Relaxed structures from a DFT study of these cases:
- an O vacancy with added H near the interface of amorphous SiO2 on amorphous InGaZnO4 (model 2)
- an O vacancy near the interface of amorphous SiO2 on amorphous InGaZnO4 (model 2)

They can include metastable forms and reference structures, such as a clean host or a free molecule. Learned potentials proposed many of the starting structures, and made any amorphous part.

A periodic cell (Ga20HIn20O149Si35Zn20, charge +3), relaxed in HSE06:
245
Lattice="11 0 0 0 11 0 0 0 26.7144" pbc="T T T"
In 0.03 9 0.106
O 3.583 9.099 0.141
O 6.763 1.288 0.328
H 1.171 1.369 0.33
Zn 8.643 0.95 0.371
O 7.228 3.785 0.454
O 6.572 6.876 0.596
O 6.912 9.454 0.844
O 9.807 10.606 0.922
Zn 10.416 3.935 0.993
Ga 2.584 10.594 0.966
O 1.451 1.206 1.234
Zn 2.693 7.597 1.228
Zn 5.901 0.013 1.458
O 9.426 2.359 1.524
O 9.903 7.898 1.469
O 3.989 6.285 1.708
O 1.456 9.385 1.769
O 4.059 0.11 1.942
O 8.958 5.275 1.897
O 0.84 4.431 2.214
Zn 1.988 2.681 2.267
Zn 10.859 6.475 2.291
In 8.554 9.226 2.261
Zn 10.422 0.866 2.466
In 7.814 3.391 2.528
In 5.764 6.674 2.543
O 1.599 7.029 2.903
O 3.421 3.446 3.125
In 2.884 5.413 3.271
O 6.526 2.063 3.424
O 7.529 7.634 3.397
O 8.898 10.901 3.464
O 6.749 5.1 3.601
Ga 1.612 8.734 3.627
O 6.293 10.335 3.587
Ga 4.449 10.353 3.628
O 0.602 1.938 3.677
Ga 8.516 5.922 3.695
O 3.479 8.84 3.8
Zn 4.735 2.466 4.118
In 0.066 3.93 4.104
O 9.046 3.887 4.286
O 10.223 6.316 4.272
O 4.472 6.356 4.426
Ga 7.316 0.751 4.488
O 0.849 10.129 4.602
O 3.815 0.699 4.698
Zn 1.822 0.911 4.769
Zn 6.929 8.599 5.103
O 1.601 4.838 5.213
Zn 9.884 10.738 5.231
Ga 5.742 5.205 5.32
Ga 3.692 7.794 5.483
O 1.728 7.883 5.541
O 8.724 1.316 5.65
O 4.561 3.736 5.681
O 5.121 9.052 5.906
O 8.55 9.343 5.88
O 6.609 6.766 6.133
O 6.266 0.989 6.234
In 0.231 6.44 6.222
O 2.189 2.016 6.335
Ga 2.776 3.773 6.251
In 8.98 3.297 6.418
O 7.037 4.264 6.367
Ga 1.126 9.524 6.516
In 4.481 0.001 6.636
O 0.058 0.051 6.857
O 9.503 5.385 6.908
O 3.902 6.78 7.044
Zn 6.109 2.804 7.296
Ga 7.74 5.841 7.3
O 2.764 9.889 7.251
Zn 7.933 0.574 7.393
Ga 0.787 1.584 7.517
O 10.803 3.118 7.466
Zn 5.545 7.753 7.532
O 10.881 8.377 7.459
Ga 9.036 8.844 7.57
O 2.777 4.219 8.011
O 8.003 2.4 8.145
O 1.014 6.14 8.242
O 8.192 7.416 8.324
Ga 2.937 6.084 8.435
O 4.409 0.664 8.619
O 8.423 10.211 8.631
Zn 3.301 2.557 8.93
Zn 0.145 4.477 8.856
O 5.354 3.127 9.022
O 7.172 5.275 9.027
O 5.411 8.854 9.019
O 1.632 1.482 9.123
In 3.498 9.751 9.229
Ga 0.608 7.867 9.283
O 2.52 7.786 9.565
Ga 8.584 2.75 9.848
O 4.219 5.897 9.804
Ga 8.662 6.208 9.826
Ga 5.642 4.714 9.925
Zn 9.73 10.569 10.049
O 9.929 1.521 10.12
O 0.443 9.62 10.054
O 9.46 4.426 10.157
O 10.241 7.141 10.24
In 5.279 1.412 10.453
In 6.818 8.89 10.502
Ga 0.644 1.966 10.576
O 0.999 3.809 10.806
O 3.665 2.648 10.884
O 7.327 2.163 11.101
O 3.405 10.572 11.097
Ga 3.672 7.086 11.201
O 7.797 7.096 11.199
O 6.008 10.683 11.344
O 8.599 9.72 11.492
Ga 2.686 3.897 11.698
O 5.898 4.753 11.744
In 1.496 10.099 11.777
Zn 10.515 4.665 11.947
O 5.277 7.918 11.902
O 0.861 1.091 12.141
O 2.983 5.655 12.243
In 9.581 7.953 12.261
O 2.666 8.248 12.305
In 7.55 0.399 12.488
Zn 6.884 3.391 12.693
O 10.725 6.322 12.807
In 6.651 6.381 12.832
In 4.289 9.675 12.834
Zn 1.399 7.045 13.205
O 0.26 9.045 13.311
O 6.145 1.838 13.501
O 2.5 3.421 13.455
O 8.055 4.728 13.533
O 10.303 3.447 13.58
O 8.983 0.695 13.813
O 8.1 7.583 13.828
O 2.396 10.459 13.82
In 0.889 2.088 13.934
O 5.558 10.49 14.203
In 3.403 5.051 14.303
O 5.228 6.177 14.442
Si 1.094 9.824 14.51
Si 9.154 4.084 14.565
Si 5.578 1.001 14.785
O 0.13 0.039 15.004
O 2.117 6.493 15.05
Si 9.488 10.964 15.129
O 4.133 1.562 15.263
O 8.884 9.499 15.305
O 8.299 3.002 15.406
Si 8.128 8.094 15.364
O 3.987 8.204 15.623
O 9.868 5.007 15.703
Si 5.252 7.195 15.744
O 1.59 2.408 15.767
O 6.575 8.072 15.844
O 1.402 8.885 15.775
O 6.589 1.139 16.049
Si 2.482 7.727 16.05
Si 3.11 2.389 16.18
O 3.749 3.988 16.21
O 9.173 0.765 16.478
Si 7.981 1.84 16.478
O 8.922 7.25 16.461
Si 9.429 5.838 17.024
O 4.991 6.205 16.995
Si 4.644 4.693 17.43
O 5.979 3.849 17.574
O 2.499 7.379 17.609
O 3.135 1.915 17.709
O 8.242 5.093 17.818
O 8.016 2.425 17.977
O 10.586 6.132 18.113
Si 7.393 3.849 18.363
O 0.736 0.742 18.47
Si 2.016 1.714 18.842
O 3.839 4.652 18.803
Si 2.582 7.796 19.165
O 9.83 9.754 19.271
O 1.409 3.104 19.379
O 2.994 9.345 19.363
Si 10.86 10.984 19.608
Si 10.851 6.491 19.673
O 1.147 7.44 19.792
O 7.225 3.94 19.944
O 2.902 0.971 19.989
O 3.683 6.951 19.976
Si 3.833 5.377 20.256
O 9.67 7.366 20.371
Si 2.574 10.466 20.446
O 9.973 1.049 20.475
O 0.073 5.1 20.481
Si 9.274 8.911 20.577
O 0.986 10.372 20.626
Si 1.218 3.985 20.716
O 7.686 8.963 20.997
O 2.604 4.741 21.079
O 5.195 5.186 21.063
Si 6.596 4.453 21.317
O 9.838 9.83 21.85
Si 9.447 0.444 21.883
O 0.881 2.976 21.937
O 3.322 10.252 21.858
O 7.826 0.406 22.047
O 7.613 5.458 22.032
O 6.318 3.154 22.245
Si 7.329 9.866 22.311
O 5.736 9.768 22.577
Si 4.462 10.648 22.873
O 4.813 1.179 23.137
O 10.13 1.284 23.079
Si 0.518 2.098 23.215
O 9.718 4.675 23.421
Si 8.424 5.676 23.398
O 9.088 7.162 23.429
O 1.652 0.937 23.519
Si 5.538 2.6 23.501
O 7.961 9.481 23.749
O 4.323 3.564 24
O 0.99 5.729 24.327
Si 9.002 8.437 24.4
O 3.688 10.239 24.406
O 0.452 3.082 24.516
Si 10.832 4.603 24.568
O 7.501 5.426 24.678
Si 2.429 0.515 24.843
O 6.536 2.452 24.782
O 3.204 7.391 24.802
O 10.394 8.997 24.911
Si 2.114 6.241 25.377
O 5.581 8.539 25.355
Si 3.975 8.708 25.359
O 2.962 1.901 25.509
Si 3.653 3.426 25.462
O 2.833 4.786 25.796
O 8.179 7.955 25.771
O 10.147 4.809 26.042
O 1.68 10.674 25.967
Si 6.317 2.719 26.369
Si 6.742 8.256 26.466
O 4.785 3.187 26.606
In 8.158 5.614 26.578
O 1.395 7.014 26.603

A periodic cell (Ga20HIn20O149Si35Zn20, charge +1), relaxed in HSE06:
245
Lattice="11 0 0 0 11 0 0 0 26.7144" pbc="T T T"
O 4.682 3.079 0.039
In 8.383 5.475 0.052
Zn 8.818 0.963 0.227
O 6.845 1.276 0.161
In 0.055 8.813 0.342
O 7.202 3.763 0.512
Zn 0.206 3.527 0.611
O 6.91 6.851 0.665
O 6.784 9.35 0.939
Ga 2.525 10.541 0.943
O 9.708 10.42 0.962
Zn 5.796 10.965 1.002
Zn 2.763 7.588 1.24
O 1.533 0.974 1.415
O 9.688 2.338 1.355
O 9.804 7.689 1.454
Zn 2.67 2.471 1.613
O 4.067 6.287 1.715
O 1.547 9.239 1.839
O 4.145 0.049 1.856
O 8.99 5.199 2.06
Zn 10.692 0.744 2.213
O 0.892 4.434 2.235
In 8.5 9.169 2.316
Zn 10.852 6.27 2.369
In 8.088 3.293 2.523
In 5.856 6.601 2.553
O 1.615 6.93 2.919
O 3.456 3.296 3.075
In 2.888 5.284 3.198
O 6.696 2.015 3.381
O 7.523 7.6 3.467
Ga 4.564 10.286 3.527
O 8.957 10.824 3.491
O 6.803 5.04 3.674
Ga 1.708 8.617 3.683
Ga 8.535 5.893 3.795
O 3.585 8.77 3.778
O 6.373 10.189 3.768
O 0.338 1.578 3.945
In 0.225 3.604 3.986
Zn 4.889 2.427 4.056
O 9.221 3.892 4.342
Ga 7.416 0.643 4.442
O 4.473 6.246 4.426
O 10.151 6.529 4.38
O 3.922 0.644 4.598
Zn 1.989 0.865 4.606
O 0.996 10.041 4.643
Zn 10.179 0.115 5.042
Zn 6.913 8.639 5.143
O 1.619 4.701 5.162
Ga 5.783 5.148 5.335
Ga 3.753 7.689 5.479
O 8.724 1.31 5.639
O 4.621 3.655 5.627
O 1.811 7.799 5.572
O 5.084 8.976 6.002
O 8.352 9.529 6.089
Ga 2.842 3.684 6.198
In 0.278 6.364 6.151
O 6.65 6.71 6.165
O 6.262 0.958 6.254
O 2.287 1.909 6.292
In 9.017 3.232 6.404
O 7.087 4.213 6.421
Ga 1.135 9.497 6.508
In 4.469 10.975 6.592
O 0.052 0.021 6.872
O 9.567 5.314 7.074
O 3.959 6.682 7.065
Zn 7.957 0.386 7.296
Zn 6.189 2.69 7.313
Ga 7.761 5.785 7.344
O 2.745 9.909 7.29
O 10.862 3.042 7.399
Ga 0.875 1.528 7.483
O 10.896 8.349 7.463
Zn 5.568 7.704 7.551
Ga 9.061 8.825 7.593
O 2.849 4.144 7.954
O 8.069 2.268 8.15
O 1.052 6.104 8.203
Ga 2.958 5.988 8.419
O 8.233 7.382 8.357
O 4.442 0.624 8.621
Zn 10.913 4.549 8.633
O 8.399 10.113 8.79
Zn 3.344 2.532 8.933
O 5.42 3.08 9.037
O 1.662 1.485 9.131
O 7.183 5.264 9.083
O 5.43 8.77 9.069
In 3.542 9.716 9.222
Ga 0.646 7.829 9.269
O 2.554 7.746 9.573
Ga 8.61 2.696 9.84
O 4.175 5.791 9.848
Ga 5.65 4.671 9.948
Ga 8.687 6.197 9.858
O 9.489 4.395 10.149
O 0.495 9.586 10.068
Zn 9.815 10.571 10.071
O 9.973 1.51 10.18
O 10.297 7.096 10.264
In 7.014 8.977 10.342
In 5.309 1.372 10.441
Ga 0.69 1.993 10.587
O 3.726 2.653 10.898
O 1.049 3.785 10.947
O 7.365 2.156 11.132
O 3.453 10.561 11.097
Ga 3.675 7.07 11.194
O 7.843 7.146 11.21
O 6.08 10.65 11.322
O 8.697 9.746 11.554
Ga 2.747 3.886 11.743
O 5.93 4.763 11.77
In 1.538 10.101 11.787
O 5.267 7.878 11.916
Zn 10.578 4.669 11.959
O 0.901 1.092 12.159
O 2.993 5.662 12.293
In 9.619 7.953 12.29
O 2.667 8.248 12.313
In 7.592 0.398 12.489
Zn 6.906 3.395 12.707
In 6.655 6.431 12.815
In 4.347 9.64 12.796
O 10.743 6.315 12.864
Zn 1.424 7.051 13.233
O 0.273 9.057 13.336
O 6.168 1.837 13.518
O 2.602 3.412 13.512
O 10.317 3.441 13.649
O 8.058 4.723 13.589
O 2.408 10.467 13.838
O 8.92 0.66 13.922
In 0.944 2.109 13.942
O 8.123 7.594 13.869
O 5.556 10.487 14.199
In 3.44 5.094 14.329
O 5.251 6.232 14.461
Si 1.1 9.849 14.525
Si 9.15 4.069 14.617
Si 5.59 0.992 14.785
O 0.131 0.06 15.038
O 2.141 6.512 15.126
Si 9.494 10.948 15.214
O 4.153 1.558 15.285
Si 8.128 8.09 15.409
O 8.977 9.448 15.429
O 8.291 2.998 15.482
O 3.988 8.243 15.668
O 1.631 2.444 15.788
O 9.836 4.984 15.785
Si 5.264 7.25 15.758
O 6.562 8.168 15.838
O 1.396 8.912 15.798
O 6.581 1.119 16.072
Si 2.486 7.773 16.104
Si 3.156 2.424 16.19
O 3.837 4.008 16.214
Si 7.953 1.832 16.539
O 8.772 7.165 16.542
O 9.158 0.76 16.561
O 5.048 6.242 17.006
Si 9.369 5.791 17.108
Si 4.623 4.763 17.479
O 3.173 1.988 17.735
O 2.508 7.517 17.683
O 5.905 3.915 17.859
O 8.261 5.011 17.99
O 7.901 2.389 18.052
O 10.555 6.157 18.143
O 0.754 0.788 18.323
Si 7.357 3.81 18.562
O 3.643 4.83 18.733
Si 1.986 1.778 18.802
O 9.81 9.768 19.043
Si 2.5 7.916 19.249
O 1.333 3.167 19.309
Si 10.768 0.059 19.392
O 2.893 9.451 19.53
Si 10.79 6.555 19.696
O 1.041 7.556 19.807
O 2.793 1.063 20.014
O 9.776 1.163 20.069
O 3.54 7.037 20.093
O 7.254 3.85 20.17
Si 3.75 5.455 20.23
O 9.577 7.453 20.323
Si 9.137 9.011 20.35
O 0.072 5.172 20.515
O 7.515 9.049 20.587
O 0.783 10.534 20.554
Si 2.385 10.601 20.554
Si 1.182 3.994 20.692
O 5.216 5.334 20.836
O 2.599 4.699 21.077
Si 6.457 4.503 21.424
O 7.484 0.565 21.467
Si 9.097 0.669 21.452
O 9.534 10.063 21.584
O 0.82 2.906 21.844
O 5.375 9.978 21.845
Si 6.97 10.037 21.777
O 2.904 10.48 22.064
O 7.444 5.473 22.233
O 5.795 3.394 22.377
O 9.6 1.657 22.627
Si 4.299 10.672 22.831
O 4.757 1.175 23.142
Si 0.098 2.143 23.059
O 8.825 7.495 23.264
O 7.453 9.699 23.308
O 9.758 5.111 23.431
Si 8.362 5.939 23.474
O 0.727 0.745 23.644
Si 5.165 2.644 23.635
Si 8.59 8.857 24.07
O 0.124 3.14 24.322
O 3.822 3.281 24.309
O 9.983 9.671 24.299
O 4.151 9.985 24.273
O 1.146 5.65 24.367
Si 10.83 4.716 24.551
O 3.057 7.596 24.605
O 6.325 2.69 24.788
Si 10.981 10.86 24.781
O 7.66 5.739 24.884
Si 2.201 6.416 25.33
Si 4.009 8.735 25.254
H 10.023 0.87 25.432
O 5.5 8.172 25.538
O 8.109 8.512 25.59
Si 3.438 3.725 25.83
O 3.317 5.34 25.824
O 0.995 10.211 25.839
O 10.295 4.796 26.091
Si 6.258 2.747 26.402
O 2.112 3.16 26.548
Si 6.788 8.199 26.487
O 1.401 7.103 26.57
O 3.475 9.221 26.708

A periodic cell (Ga20In20O150Si35Zn20), relaxed in r2SCAN:
245
Lattice="11 0 0 0 11 0 0 0 26.7144" pbc="T T T"
In 0.001 8.983 0.042
In 8.346 5.775 0.066
O 3.683 8.829 0.126
O 6.749 1.393 0.258
Zn 8.606 0.924 0.378
O 7.342 3.887 0.465
Zn 10.577 3.604 0.772
O 6.727 6.971 0.755
Ga 2.768 10.306 0.849
O 6.805 9.558 0.864
O 9.695 10.497 0.894
O 0.977 1.285 1.074
Zn 2.669 7.409 1.191
O 9.828 7.747 1.308
Zn 5.982 0.242 1.593
O 9.371 2.304 1.589
O 3.974 6.12 1.687
O 1.444 9.378 1.746
O 4.051 0.084 1.889
Zn 1.998 2.516 2.111
O 0.833 4.294 2.139
O 9.007 5.278 2.055
In 8.505 9.122 2.215
Zn 10.765 6.366 2.312
Zn 10.385 0.73 2.413
In 7.838 3.409 2.549
In 5.708 6.652 2.587
O 1.537 6.933 2.838
O 3.405 3.271 3.021
In 2.826 5.257 3.236
O 6.521 1.92 3.275
O 7.487 7.617 3.456
O 8.891 10.789 3.469
O 0.647 1.731 3.597
O 6.718 5.041 3.631
Ga 1.585 8.647 3.574
Ga 4.436 10.245 3.561
O 6.281 10.26 3.608
O 3.474 8.723 3.717
Ga 8.486 5.926 3.811
Zn 4.743 2.368 4.035
In 0.075 3.698 4.028
O 9.054 3.934 4.36
O 4.424 6.245 4.434
O 10.136 6.532 4.364
Ga 7.331 0.677 4.457
O 3.829 0.607 4.636
O 0.832 10.027 4.613
Zn 1.863 0.791 4.718
Zn 6.911 8.6 5.103
O 1.61 4.722 5.154
Zn 9.904 10.691 5.202
Ga 5.729 5.12 5.328
Ga 3.677 7.693 5.461
O 1.752 7.802 5.528
O 8.742 1.279 5.607
O 4.577 3.6 5.624
O 5.079 8.975 5.891
O 8.451 9.43 5.991
O 6.631 6.708 6.139
O 6.276 0.927 6.211
Ga 2.784 3.647 6.194
In 0.238 6.341 6.172
O 2.212 1.874 6.325
In 9.008 3.233 6.428
O 7.029 4.203 6.412
Ga 1.109 9.437 6.498
In 4.456 10.956 6.591
O 0.006 10.952 6.903
O 9.53 5.305 7.127
O 3.933 6.699 7.054
Zn 7.937 0.448 7.339
Zn 6.113 2.697 7.285
Ga 7.72 5.775 7.342
O 2.731 9.851 7.251
Ga 0.809 1.474 7.521
O 10.827 3.011 7.497
Zn 5.552 7.717 7.507
O 10.873 8.299 7.478
Ga 9.045 8.795 7.599
O 2.827 4.111 7.955
O 8.021 2.283 8.142
O 1.062 6.086 8.244
Ga 2.964 5.956 8.41
O 8.157 7.396 8.38
O 4.419 0.626 8.597
Zn 10.993 4.507 8.728
O 8.388 10.134 8.733
Zn 3.328 2.479 8.899
O 5.397 3.051 9.032
O 5.416 8.813 9.002
O 1.659 1.394 9.145
O 7.182 5.217 9.086
In 3.499 9.72 9.21
Ga 0.656 7.8 9.272
O 2.57 7.743 9.594
Ga 8.596 2.702 9.829
O 4.188 5.778 9.831
Ga 8.69 6.16 9.839
Ga 5.643 4.633 9.948
Zn 9.825 10.551 10.021
O 0.505 9.567 10.055
O 9.952 1.491 10.157
O 9.478 4.38 10.187
O 10.298 7.069 10.258
In 6.983 8.922 10.333
In 5.272 1.336 10.462
Ga 0.674 1.983 10.565
O 3.676 2.628 10.873
O 1.033 3.802 10.859
O 7.356 2.15 11.119
O 3.486 10.602 11.091
Ga 3.689 7.083 11.163
O 7.861 7.11 11.2
O 6.09 10.617 11.353
O 8.72 9.729 11.51
Ga 2.732 3.907 11.685
O 5.887 4.728 11.783
In 1.561 10.109 11.773
Zn 10.575 4.679 11.932
O 5.305 7.874 11.866
O 0.884 1.087 12.139
O 2.977 5.681 12.259
In 9.651 7.943 12.257
O 2.713 8.268 12.324
In 7.657 0.4 12.445
Zn 6.924 3.381 12.69
In 6.679 6.406 12.791
In 4.403 9.656 12.787
O 10.776 6.304 12.873
Zn 1.459 7.05 13.205
O 0.304 9.055 13.34
O 6.197 1.82 13.507
O 2.601 3.408 13.459
O 8.092 4.744 13.522
O 10.353 3.461 13.612
O 9.024 0.758 13.846
O 8.149 7.599 13.839
O 2.445 10.496 13.831
In 0.958 2.098 13.92
O 5.61 10.461 14.242
In 3.473 5.076 14.281
O 5.289 6.215 14.443
Si 1.147 9.85 14.518
Si 9.188 4.109 14.566
Si 5.63 0.984 14.785
O 0.178 0.063 15.035
O 2.18 6.501 15.108
Si 9.535 0.01 15.151
O 4.174 1.532 15.265
O 8.918 9.546 15.332
O 8.302 3.054 15.428
Si 8.174 8.13 15.364
O 4.043 8.236 15.647
O 9.883 5.032 15.726
Si 5.309 7.227 15.745
O 1.647 2.455 15.77
O 1.453 8.915 15.794
O 6.625 8.114 15.863
O 6.62 1.165 16.074
Si 2.537 7.762 16.081
Si 3.176 2.405 16.165
O 3.88 3.98 16.181
O 9.215 0.823 16.502
Si 8.006 1.887 16.498
O 8.961 7.29 16.48
Si 9.437 5.866 17.042
O 5.076 6.218 16.994
Si 4.65 4.733 17.453
O 3.19 1.953 17.707
O 2.572 7.492 17.661
O 8.23 5.131 17.831
O 5.935 3.897 17.869
O 8.02 2.474 18.002
O 10.596 6.153 18.136
O 0.782 0.746 18.406
Si 7.436 3.89 18.481
O 3.642 4.784 18.69
Si 2.039 1.742 18.812
Si 2.609 7.874 19.232
O 9.876 9.75 19.229
O 1.387 3.131 19.319
Si 10.875 0.016 19.548
O 3.026 9.408 19.506
Si 10.868 6.525 19.695
O 1.157 7.487 19.807
O 2.904 1.043 19.996
O 3.683 6.99 20.043
O 7.452 3.975 20.085
Si 3.796 5.393 20.192
O 9.947 1.107 20.336
O 9.688 7.398 20.399
O 0.091 5.125 20.491
Si 9.287 8.955 20.565
O 0.967 10.464 20.626
Si 2.567 10.566 20.554
Si 1.223 3.981 20.685
O 5.225 5.112 20.815
O 7.694 8.995 20.93
O 2.616 4.723 21.06
Si 6.571 4.435 21.361
O 7.752 0.489 21.827
Si 9.371 0.547 21.752
O 9.811 9.941 21.801
O 0.896 2.935 21.871
O 3.183 10.452 22.017
O 6.152 3.132 22.217
O 7.362 5.52 22.228
Si 7.244 9.965 22.182
O 5.653 9.865 22.279
O 9.961 1.461 22.937
Si 4.427 10.604 23.014
Si 0.365 2.216 23.198
O 4.856 1.124 23.355
O 9.595 4.916 23.43
O 8.887 7.374 23.39
Si 8.271 5.871 23.515
Si 5.47 2.605 23.564
O 7.856 9.692 23.67
O 1.347 1.127 23.899
O 4.234 3.564 24.048
O 0.935 5.866 24.24
O 0.289 3.293 24.396
Si 8.905 8.661 24.374
O 3.983 9.871 24.377
Si 10.739 4.805 24.544
O 3.239 7.296 24.69
O 6.582 2.66 24.756
O 10.346 9.183 24.813
O 7.522 5.644 24.898
Si 2.074 6.326 25.3
Si 4.093 8.549 25.288
O 5.672 8.232 25.359
Si 1.641 1.167 25.488
Si 3.644 3.589 25.562
O 2.818 2.215 25.831
O 2.768 4.92 25.82
O 8.207 8.214 25.805
O 1.877 10.667 26.003
O 10.213 4.909 26.089
Si 6.388 2.882 26.359
O 0.401 1.773 26.489
O 1.348 7.142 26.498
Si 6.761 8.307 26.533
O 4.872 3.409 26.609
